Relaxed structures: Pna21 ZnCl2(100) on I-42m Zr3GeO8(101)

2 cells of ZnCl2(100) on 3 of Zr3GeO8(101), with [011] along [1-3-1]; the film is strained by −0.2% and −4.3% in the plane and +1.7% along its normal. The learned potential PET-MAD placed the film on the substrate, for up to three pairs of terminations. DFT then relaxed up to 6 Å on each side of the interface, with the rest of the substrate held and the rest of the film rigid, and the same atoms of each slab alone.

The interface (48 Cl, 12 Ge, 96 O, 24 Zn and 36 Zr atoms), relaxed in r2SCAN+rVV10:
216
Lattice="7.5133 5.7962 0 -7.5133 5.7962 0 0 0 50.4" pbc="T T F"
O 1.464 1.524 6.863
O -1.04 7.32 6.863
O 3.969 7.32 6.863
O -4.061 4.842 7.197
O 0.948 4.842 7.197
O 5.957 4.842 7.197
Zr 0.291 3.009 7.527
Zr -2.214 8.805 7.527
Zr 2.795 8.805 7.527
O -1.32 4.409 8.2
O 3.689 4.409 8.2
Zr -5.052 6.253 8.23
Zr -0.043 6.253 8.23
Zr 4.965 6.253 8.23
O 1.185 10.205 8.2
O -0.934 1.756 8.693
O -3.439 7.552 8.693
O 1.57 7.552 8.693
O -3.574 2.845 9.154
O 1.434 2.845 9.154
O -1.07 8.641 9.154
Ge -2.403 4.138 9.554
Ge 2.606 4.138 9.554
Ge 0.102 9.935 9.554
O -3.531 5.363 10.11
O 1.478 5.363 10.11
O 6.487 5.363 10.11
O -5.987 6.179 10.12
O -0.978 6.179 10.12
O 4.031 6.179 10.12
Zr -0.011 1.646 10.632
Zr -2.515 7.442 10.632
Zr 2.494 7.442 10.632
O -1.388 3.606 10.884
O 3.621 3.606 10.884
O 1.116 9.402 10.884
O -4.046 3.163 11.661
O 0.963 3.163 11.661
O -1.542 8.959 11.661
Zr -4.994 5.104 11.788
Zr 0.015 5.104 11.788
Zr 5.024 5.104 11.788
O -1.521 1.228 11.94
O -4.026 7.024 11.94
O 0.983 7.024 11.94
O -6.444 6.565 12.665
O -1.435 6.565 12.665
O 3.573 6.565 12.665
Zr -2.504 2.743 12.904
Zr 2.504 2.743 12.904
Zr 0 8.539 12.904
O -0.986 4.027 13.382
O 4.023 4.027 13.382
O 1.519 9.823 13.382
O -3.573 4.875 13.474
O 1.435 4.875 13.474
O -1.069 10.671 13.474
Ge 0 0.386 14.034
Ge -2.504 6.182 14.034
Ge 2.504 6.182 14.034
O -1.069 1.692 14.593
O -3.573 7.489 14.593
O 1.435 7.489 14.593
O 1.519 2.541 14.685
O -0.985 8.337 14.685
O 4.023 8.337 14.685
Zr 0 3.825 15.163
Zr -2.504 9.621 15.163
Zr 2.504 9.621 15.163
O -6.444 5.799 15.402
O -1.435 5.799 15.402
O 3.573 5.799 15.402
O -4.023 5.339 16.122
O 0.986 5.339 16.122
O 5.994 5.339 16.122
Zr -5.009 7.264 16.292
Zr 0 7.264 16.292
Zr 5.009 7.264 16.292
O -1.519 3.392 16.463
O 3.49 3.392 16.463
O 0.985 9.188 16.463
O 1.069 2.933 17.182
O -1.435 8.729 17.182
O 3.573 8.729 17.182
Zr -2.504 4.907 17.421
Zr 2.504 4.907 17.421
Zr 0 10.703 17.421
O -5.994 6.191 17.899
O -0.986 6.191 17.899
O 4.023 6.191 17.899
O -1.069 1.243 17.991
O -3.573 7.039 17.991
O 1.435 7.039 17.991
Ge 0 2.55 18.551
Ge -2.504 8.346 18.551
Ge 2.504 8.346 18.551
O -1.07 3.842 19.129
O 3.939 3.856 19.091
O 1.449 9.654 19.134
O -3.483 4.737 19.225
O 1.5 4.739 19.21
O -0.977 10.51 19.218
Zr -5.038 6.022 19.696
Zr -0.014 6.025 19.702
Zr 5.008 6.01 19.683
O 1.154 2.15 19.807
O -1.405 7.947 19.885
O 3.64 7.946 19.852
O -3.989 7.542 20.646
O -1.493 1.706 20.716
O 1.024 7.534 20.692
Zr -2.519 3.629 20.819
Zr 2.462 3.634 20.77
Zr 0.008 9.451 20.825
O -1.5 5.523 21.024
O 3.495 5.51 20.96
O -6.546 5.566 21.016
O -3.969 5.135 21.713
O 6.06 5.052 21.724
O 1.047 5.058 21.757
Zr -2.541 7.004 21.923
Zr 2.489 6.935 21.999
Zr -0.071 1.187 22.089
O 1.464 2.47 22.233
O -0.998 8.255 22.332
O 3.903 8.367 22.336
O -1.181 3.415 22.71
O 3.798 3.501 22.671
O 1.253 9.416 22.817
Ge 5.032 4.718 23.14
Ge 0.09 4.612 23.221
Ge -4.945 4.774 23.172
O 4.078 6.132 23.589
O -5.837 6.205 23.73
O 1.514 6.972 23.711
O -0.904 5.978 23.837
O -3.267 7.051 23.808
O -0.965 1.066 23.908
Zr 2.482 2.359 24.003
Zr -2.682 2.255 24.106
Zr -0.048 8.039 24.062
O 1.206 3.907 24.338
O -3.676 4.24 24.284
O -1.363 9.91 24.366
Zn -2.53 5.68 25.015
Zn 6.841 5.64 25.45
Cl -1.125 3.051 26.026
Cl 3.152 7.9 26.112
Cl 3.069 2.691 26.422
Cl -0.654 8.014 26.512
Cl -6.396 5.5 26.849
Cl 1.097 5.327 27.142
Cl 5.218 5.573 27.108
Cl -2.932 5.605 27.21
Zn -2.958 3.35 27.409
Zn -2.477 9.159 27.378
Zn -6.516 6.074 29.134
Zn 1.067 6.052 29.167
Cl 1.055 2.536 29.317
Cl 1.106 8.372 29.339
Cl -2.652 2.526 29.435
Cl -2.625 8.342 29.454
Cl -4.601 5.482 30.219
Cl 6.729 5.382 30.346
Zn 2.927 3.226 30.42
Cl -0.783 5.406 30.379
Cl 2.938 5.477 30.39
Zn 2.942 9.019 30.458
Zn -0.765 6.08 32.524
Zn 6.748 6.08 32.524
Cl -0.79 2.548 32.603
Cl 2.965 2.463 32.553
Cl -0.79 8.344 32.603
Cl 2.965 8.259 32.553
Zn -2.702 3.18 33.648
Cl -6.42 5.376 33.614
Cl -2.675 5.443 33.568
Cl 1.093 5.376 33.614
Cl 4.838 5.443 33.568
Zn -2.702 8.976 33.648
Cl -2.668 2.475 35.796
Cl 1.078 2.545 35.843
Zn -6.457 6.078 35.761
Zn 1.056 6.078 35.761
Cl -2.668 8.271 35.796
Cl 1.078 8.342 35.843
Cl -4.546 5.447 36.807
Cl 2.967 5.447 36.807
Zn 2.987 3.181 36.886
Cl -0.788 5.359 36.859
Cl 6.725 5.359 36.859
Zn 2.988 8.977 36.886
Cl 2.922 2.466 39.027
Zn -0.701 6.007 39.029
Zn 6.812 6.007 39.029
Cl 2.922 8.263 39.027
Cl -0.753 2.503 39.073
Cl -0.753 8.299 39.073
Zn -2.669 3.144 40.043
Cl -2.69 5.407 39.974
Cl 4.823 5.407 39.974
Zn -2.669 8.94 40.043
Cl -6.47 5.407 40.322
Cl 1.043 5.407 40.322
Cl -2.916 2.416 42.188
Cl -2.916 8.212 42.188
Zn -6.963 6.002 42.527
Zn 0.551 6.002 42.527
Cl 0.7 2.53 42.552
Cl 0.7 8.326 42.552
Zn 2.709 3.395 42.691
Zn 2.709 9.191 42.691
Cl -4.905 5.443 43.492
Cl -1.24 5.385 43.51
Cl 2.609 5.443 43.492
Cl 6.274 5.385 43.51

The strained slab of Pna21 ZnCl2(100) alone (48 Cl and 24 Zn atoms), relaxed in r2SCAN+rVV10:
72
Lattice="7.5133 5.7962 0 -7.5133 5.7962 0 0 0 30.72" pbc="T T F"
Cl 2.523 2.515 6.559
Cl -1.136 2.574 6.565
Cl 2.52 8.308 6.559
Cl -1.133 8.371 6.571
Zn -1.039 6.322 7.369
Zn 6.478 6.323 7.368
Zn -3.197 3.127 7.533
Cl -3.044 5.452 7.503
Cl 4.472 5.454 7.52
Zn -3.195 8.925 7.535
Cl -6.663 5.344 7.872
Cl 0.848 5.342 7.872
Cl -2.697 2.539 9.742
Cl -2.697 8.332 9.744
Zn -6.407 6.072 10.018
Zn 1.107 6.072 10.017
Cl 1.08 2.54 10.093
Cl 1.083 8.335 10.092
Zn 3.071 3.14 11.031
Cl -4.495 5.432 10.995
Cl -0.811 5.391 11.038
Cl 3.019 5.432 10.995
Cl 6.701 5.392 11.037
Zn 3.072 8.937 11.031
Cl 2.98 2.495 13.204
Zn -0.751 6.111 13.175
Zn 6.763 6.111 13.175
Cl 2.98 8.291 13.204
Cl -0.776 2.58 13.255
Cl -0.776 8.376 13.255
Cl -2.66 5.475 14.219
Cl 4.853 5.475 14.219
Zn -2.688 3.212 14.299
Cl -6.405 5.408 14.265
Cl 1.108 5.408 14.265
Zn -2.688 9.008 14.299
Cl -2.653 2.507 16.447
Zn -6.443 6.11 16.412
Zn 1.071 6.11 16.412
Cl -2.653 8.303 16.447
Cl 1.092 2.577 16.494
Cl 1.092 8.373 16.494
Zn 3.002 3.213 17.538
Cl -0.774 5.391 17.51
Cl 6.74 5.391 17.51
Cl -4.531 5.479 17.459
Cl 2.982 5.479 17.459
Zn 3.002 9.009 17.538
Cl -0.738 2.535 19.725
Cl 2.937 2.498 19.678
Zn -0.686 6.039 19.68
Zn 6.827 6.039 19.68
Cl -0.738 8.331 19.725
Cl 2.937 8.294 19.678
Cl -2.675 5.439 20.625
Cl 4.838 5.439 20.625
Zn -2.655 3.176 20.695
Zn -2.655 8.972 20.695
Cl -6.455 5.439 20.973
Cl 1.058 5.439 20.973
Cl -2.901 2.448 22.84
Cl -2.901 8.244 22.84
Cl 0.715 2.562 23.203
Zn -6.948 6.033 23.178
Zn 0.566 6.033 23.178
Cl 0.715 8.358 23.203
Zn 2.724 3.426 23.342
Zn 2.724 9.223 23.342
Cl -4.89 5.475 24.143
Cl 2.623 5.475 24.143
Cl -1.225 5.417 24.161
Cl 6.288 5.417 24.161

The interface (48 Cl, 12 Ge, 96 O, 24 Zn and 36 Zr atoms), relaxed in r2SCAN+rVV10:
216
Lattice="7.5133 5.7962 0 -7.5133 5.7962 0 0 0 50.4" pbc="T T F"
O -1.5 4.927 6.849
O 3.509 4.927 6.849
O 1.005 10.723 6.849
O -0.959 1.69 7.406
Zr -5.177 6.453 7.436
Zr -0.169 6.453 7.436
Zr 4.84 6.453 7.436
O -3.464 7.486 7.406
O 1.545 7.486 7.406
O -3.405 2.637 7.62
O 1.604 2.637 7.62
O -0.9 8.433 7.62
Ge -2.491 4.108 8.053
Ge 2.518 4.108 8.053
Ge 0.013 9.904 8.053
O -3.854 5.179 8.567
O 1.154 5.179 8.567
O 6.163 5.179 8.567
O -6.137 6.301 9.123
O -1.129 6.301 9.123
O 3.88 6.301 9.123
Zr -0.112 1.923 9.187
Zr -2.617 7.719 9.187
Zr 2.392 7.719 9.187
O -1.425 3.72 9.458
O 3.584 3.72 9.458
O 1.079 9.516 9.458
O -4.02 3.226 10.346
O 0.989 3.226 10.346
O -1.515 9.022 10.346
O -1.448 1.243 10.591
Zr -5.019 5.121 10.568
Zr -0.01 5.121 10.568
Zr 4.998 5.121 10.568
O -3.952 7.04 10.591
O 1.056 7.04 10.591
O -6.288 6.58 11.577
O -1.28 6.58 11.577
O 3.729 6.58 11.577
Zr -2.538 2.7 11.655
Zr 2.47 2.7 11.655
Zr -0.034 8.496 11.655
O -0.986 4.027 12.132
O 4.023 4.027 12.132
O 1.519 9.823 12.132
O -3.573 4.875 12.225
O 1.435 4.875 12.225
O -1.069 10.671 12.225
Ge 0 0.386 12.784
Ge -2.504 6.182 12.784
Ge 2.504 6.182 12.784
O -1.069 1.692 13.343
O -3.573 7.489 13.343
O 1.435 7.489 13.343
O 1.519 2.541 13.436
O -0.985 8.337 13.436
O 4.023 8.337 13.436
Zr 0 3.825 13.913
Zr -2.504 9.621 13.913
Zr 2.504 9.621 13.913
O -6.444 5.799 14.153
O -1.435 5.799 14.153
O 3.573 5.799 14.153
O -4.023 5.339 14.872
O 0.986 5.339 14.872
O 5.994 5.339 14.872
Zr -5.009 7.264 15.042
Zr 0 7.264 15.042
Zr 5.009 7.264 15.042
O -1.519 3.392 15.213
O 3.49 3.392 15.213
O 0.985 9.188 15.213
O 1.069 2.933 15.932
O -1.435 8.729 15.932
O 3.573 8.729 15.932
Zr -2.504 4.907 16.172
Zr 2.504 4.907 16.172
Zr 0 10.703 16.172
O -5.994 6.191 16.649
O -0.986 6.191 16.649
O 4.023 6.191 16.649
O -1.069 1.243 16.742
O -3.573 7.039 16.742
O 1.435 7.039 16.742
Ge 0 2.55 17.301
Ge -2.504 8.346 17.301
Ge 2.504 8.346 17.301
O -1.069 3.857 17.86
O 3.94 3.857 17.86
O 1.435 9.653 17.86
O -3.49 4.705 17.953
O 1.519 4.705 17.953
O -0.986 10.501 17.953
Zr -5.009 5.989 18.43
Zr 0 5.989 18.43
Zr 5.009 5.989 18.43
O 1.069 2.167 18.67
O -1.435 7.963 18.67
O 3.573 7.963 18.67
O -1.513 1.716 19.395
O -4.022 7.486 19.394
O 0.998 7.497 19.39
Zr 0.006 9.42 19.538
Zr -2.495 3.637 19.56
Zr 2.519 3.623 19.556
O -6.538 5.561 19.7
O -1.518 5.571 19.732
O 3.462 5.564 19.675
O 6.098 5.109 20.408
O -3.906 5.115 20.453
O 1.102 5.122 20.477
Zr -0.007 1.272 20.691
Zr -2.539 7.072 20.744
Zr 2.494 7.057 20.716
O 1.507 2.561 21.19
O 4.006 3.352 21.178
O -0.957 8.309 21.153
O 4.025 8.329 21.181
O -1.068 3.399 21.291
O 1.472 9.183 21.266
Ge -4.912 4.635 21.822
Ge 0.062 4.642 21.818
Ge 5.068 4.63 21.76
O 3.933 5.923 22.19
O -6.017 5.95 22.263
O -1.047 5.929 22.355
O -0.979 1.128 22.556
O -3.449 6.924 22.669
O 1.602 6.949 22.659
Zr -2.552 2.407 23.024
Zr 0.02 8.304 22.969
O -1.292 10.116 23.036
Zr 2.376 2.406 23.077
O -3.72 4.289 23.079
O 1.159 4.304 23.151
Zr 2.742 5.606 23.874
Zr -7.342 5.72 23.874
O 3.508 3.809 23.965
Zr -2.315 5.754 23.973
O 0.963 9.69 24.044
O -1.553 3.798 24.218
O 1.098 1.641 24.361
O -1.231 7.573 24.412
O 4.124 7.12 24.499
Cl -4.282 5.722 25.713
Zn -0.929 3.398 25.987
Zn -1.177 8.709 25.966
Cl 6.327 5.45 26.11
Cl 2.211 5.648 26.337
Zn 4.247 6.672 26.545
Cl -1.022 5.704 26.566
Cl 0.784 8.647 27.138
Cl 0.79 2.642 27.191
Cl -2.788 2.922 27.272
Cl -3.019 8.624 27.267
Zn -3.061 6.388 27.494
Cl 4.392 5.774 28.983
Zn 0.651 3.463 29.32
Cl -6.818 5.71 29.336
Zn 0.658 9.218 29.335
Cl -3.092 5.565 29.524
Cl 0.664 5.709 29.523
Cl 2.604 2.843 30.325
Cl -1.164 2.685 30.418
Zn 2.731 6.298 30.368
Cl -1.232 8.571 30.382
Cl 2.538 8.591 30.41
Zn -4.997 6.392 30.474
Zn -1.145 3.454 32.542
Zn -1.145 9.25 32.542
Cl -4.928 5.634 32.571
Cl 2.585 5.634 32.571
Cl -1.17 5.719 32.621
Cl 6.343 5.719 32.621
Cl -3.055 2.818 33.586
Cl 0.713 2.75 33.632
Cl 0.713 8.546 33.632
Cl -3.055 8.614 33.586
Zn -3.082 6.35 33.666
Zn 4.431 6.35 33.666
Zn 0.676 3.453 35.779
Cl -3.047 5.646 35.814
Cl 4.466 5.646 35.814
Zn 0.676 9.249 35.779
Cl -6.816 5.716 35.86
Cl 0.698 5.716 35.86
Cl 2.587 2.821 36.825
Cl 2.587 8.617 36.825
Cl -1.168 2.734 36.877
Zn -4.906 6.352 36.904
Zn 2.607 6.352 36.904
Cl -1.168 8.53 36.877
Zn -1.081 3.381 39.047
Cl -4.971 5.637 39.044
Cl 2.542 5.637 39.044
Zn -1.081 9.178 39.047
Cl -1.133 5.674 39.091
Cl 6.381 5.674 39.091
Cl -3.07 2.781 39.992
Cl -3.07 8.578 39.992
Zn -3.049 6.314 40.061
Zn 4.464 6.314 40.061
Cl 0.664 2.782 40.34
Cl 0.664 8.578 40.34
Cl -3.296 5.587 42.206
Cl 4.217 5.587 42.206
Zn 0.171 3.376 42.544
Zn 0.171 9.172 42.544
Cl -7.193 5.701 42.569
Cl 0.32 5.701 42.569
Zn -5.184 6.565 42.709
Zn 2.329 6.565 42.709
Cl -1.62 2.76 43.528
Cl 2.229 2.817 43.51
Cl -1.62 8.556 43.528
Cl 2.229 8.614 43.51

The interface (48 Cl, 12 Ge, 96 O, 24 Zn and 36 Zr atoms), relaxed in r2SCAN+rVV10:
216
Lattice="7.5133 5.7962 0 -7.5133 5.7962 0 0 0 50.4" pbc="T T F"
O 1.061 2.664 6.699
O -1.444 8.46 6.699
O 3.565 8.46 6.699
Ge -2.949 3.693 7.636
Ge 2.06 3.693 7.636
Ge -0.445 9.489 7.636
O -3.428 5.371 7.821
O 1.581 5.371 7.821
O 6.59 5.371 7.821
O -5.923 6.124 7.904
O -0.914 6.124 7.904
O 4.095 6.124 7.904
Zr 0.092 1.469 8.239
Zr -2.413 7.265 8.239
Zr 2.596 7.265 8.239
O -1.339 3.428 8.258
O 3.669 3.428 8.258
O 1.165 9.224 8.258
O -3.894 3.191 9.208
O 1.115 3.191 9.208
O -1.39 8.987 9.208
Zr -5.028 5.171 9.367
Zr -0.019 5.171 9.367
Zr 4.989 5.171 9.367
O -1.487 1.213 9.664
O -3.991 7.009 9.664
O 1.017 7.009 9.664
O -6.466 6.597 10.34
O -1.457 6.597 10.34
O 3.552 6.597 10.34
Zr -2.447 2.693 10.637
Zr 2.562 2.693 10.637
Zr 0.057 8.489 10.637
O -0.946 4.005 10.982
O 4.063 4.005 10.982
O 1.558 9.801 10.982
O -3.559 4.852 11.182
O 1.45 4.852 11.182
O -1.055 10.649 11.182
Ge -0.013 0.372 11.701
Ge -2.518 6.168 11.701
Ge 2.491 6.168 11.701
O -1.069 1.692 12.265
O -3.573 7.489 12.265
O 1.435 7.489 12.265
O 1.519 2.541 12.358
O -0.985 8.337 12.358
O 4.023 8.337 12.358
Zr 0 3.825 12.836
Zr -2.504 9.621 12.836
Zr 2.504 9.621 12.836
O -6.444 5.799 13.075
O -1.435 5.799 13.075
O 3.573 5.799 13.075
O -4.023 5.339 13.794
O 0.986 5.339 13.794
O 5.994 5.339 13.794
Zr -5.009 7.264 13.965
Zr 0 7.264 13.965
Zr 5.009 7.264 13.965
O -1.519 3.392 14.135
O 3.49 3.392 14.135
O 0.985 9.188 14.135
O 1.069 2.933 14.854
O -1.435 8.729 14.854
O 3.573 8.729 14.854
Zr -2.504 4.907 15.094
Zr 2.504 4.907 15.094
Zr 0 10.703 15.094
O -5.994 6.191 15.572
O -0.986 6.191 15.572
O 4.023 6.191 15.572
O -1.069 1.243 15.664
O -3.573 7.039 15.664
O 1.435 7.039 15.664
Ge 0 2.55 16.223
Ge -2.504 8.346 16.223
Ge 2.504 8.346 16.223
O -1.069 3.857 16.783
O 3.94 3.857 16.783
O 1.435 9.653 16.783
O -3.49 4.705 16.875
O 1.519 4.705 16.875
O -0.986 10.501 16.875
Zr -5.009 5.989 17.353
Zr 0 5.989 17.353
Zr 5.009 5.989 17.353
O 1.069 2.167 17.592
O -1.435 7.963 17.592
O 3.573 7.963 17.592
O -1.519 1.707 18.311
O -4.023 7.503 18.311
O 0.986 7.504 18.311
Zr -2.504 3.632 18.482
Zr 2.504 3.632 18.482
Zr 0 9.428 18.482
O -6.528 5.556 18.653
O -1.519 5.556 18.653
O 3.49 5.556 18.653
O 1.036 5.074 19.316
O -3.942 5.112 19.379
O 6.074 5.125 19.393
Zr -0.007 1.277 19.622
Zr -2.452 7.088 19.644
Zr 2.511 7.057 19.617
O 1.518 2.567 20.04
O -0.943 8.341 20.099
O 4.013 8.36 20.101
O -1.076 3.389 20.175
O 3.925 3.434 20.227
O 1.422 9.26 20.279
Ge -5.045 4.828 20.725
Ge -0.063 4.763 20.669
Ge 4.963 4.781 20.733
O -1.267 5.927 21.2
O -6.15 6.109 21.222
O 3.856 6.043 21.28
O 1.339 6.792 21.278
O -3.577 6.913 21.445
O -1.065 1.14 21.454
Zr 2.457 2.462 21.818
Zr -2.54 2.485 21.907
O 1.02 4.219 21.989
Zr 0.157 8.403 21.973
O -3.991 4.302 22.08
O -1.452 10.108 22.066
O -1.554 4.013 22.979
O 3.394 3.969 23.024
Zr -2.61 5.91 22.982
Zr 2.216 5.956 23.018
Zr -0.21 0.179 23.079
O -1.334 7.686 23.135
O 1.008 10.073 23.083
O 1.226 1.848 23.283
O 3.732 7.672 23.361
O 1.275 7.671 23.562
Zr 0.123 3.427 23.979
Zr -2.459 9.168 23.965
Zr 2.591 9.246 24.061
O -1.112 1.691 24.164
O -3.488 7.351 24.222
O 0.976 5.152 24.332
O 6.143 4.982 24.522
O -3.606 4.881 24.572
Zn 5.543 6.556 25.679
Zn -3.314 6.362 25.91
Cl 3.239 5.954 25.988
Cl 1.359 9.058 26.261
Cl 0.972 2.882 26.382
Cl -2.572 2.949 26.62
Cl -2.675 8.897 26.566
Cl -1.148 6.035 27.006
Zn 2.776 4.007 27.128
Cl 6.805 5.852 27.448
Zn -4.396 3.791 27.641
Cl -4.643 6.053 27.661
Zn -1.041 6.698 29.186
Cl 2.888 3.439 29.325
Zn -0.852 0.967 29.484
Cl -0.869 8.969 29.474
Cl -0.882 3.221 29.584
Cl 2.922 8.794 29.7
Cl 0.888 6.149 30.299
Cl -2.781 6.065 30.518
Zn 1.036 3.908 30.576
Cl 4.807 6.01 30.55
Cl -6.483 6.108 30.587
Zn 0.995 9.634 30.565
Cl 1.037 3.145 32.705
Zn -2.693 6.762 32.676
Zn 4.82 6.762 32.676
Cl 1.037 8.942 32.705
Cl -2.718 3.23 32.755
Cl -2.718 9.027 32.755
Cl -4.603 6.125 33.72
Cl 2.91 6.126 33.72
Zn -4.63 3.862 33.8
Zn 2.883 3.862 33.8
Cl -0.835 6.058 33.766
Cl 6.678 6.058 33.766
Zn -0.872 0.964 35.913
Cl 2.918 3.157 35.948
Zn -0.872 6.76 35.913
Cl 2.918 8.953 35.948
Cl -0.851 3.228 35.995
Cl -0.851 9.024 35.995
Zn 1.059 3.863 37.038
Cl -2.717 6.042 37.011
Cl 4.797 6.042 37.011
Cl -6.474 6.129 36.959
Cl 1.039 6.129 36.959
Zn 1.059 9.659 37.038
Cl 0.994 3.149 39.179
Cl -2.681 3.185 39.225
Zn -2.629 6.689 39.181
Zn 4.884 6.689 39.181
Cl 0.994 8.945 39.179
Cl -2.681 8.981 39.225
Cl -4.618 6.089 40.126
Cl 2.895 6.089 40.126
Zn -4.597 3.826 40.195
Zn 2.916 3.826 40.195
Cl -0.885 6.09 40.474
Cl 6.629 6.09 40.474
Cl 2.669 3.098 42.34
Cl 2.669 8.894 42.34
Cl -1.228 3.212 42.704
Zn -1.377 6.684 42.679
Zn 6.136 6.684 42.679
Cl -1.228 9.009 42.704
Zn 0.781 4.077 42.843
Zn 0.781 9.873 42.843
Cl -6.833 6.125 43.644
Cl 0.681 6.125 43.644
Cl -3.168 6.067 43.662
Cl 4.346 6.067 43.662
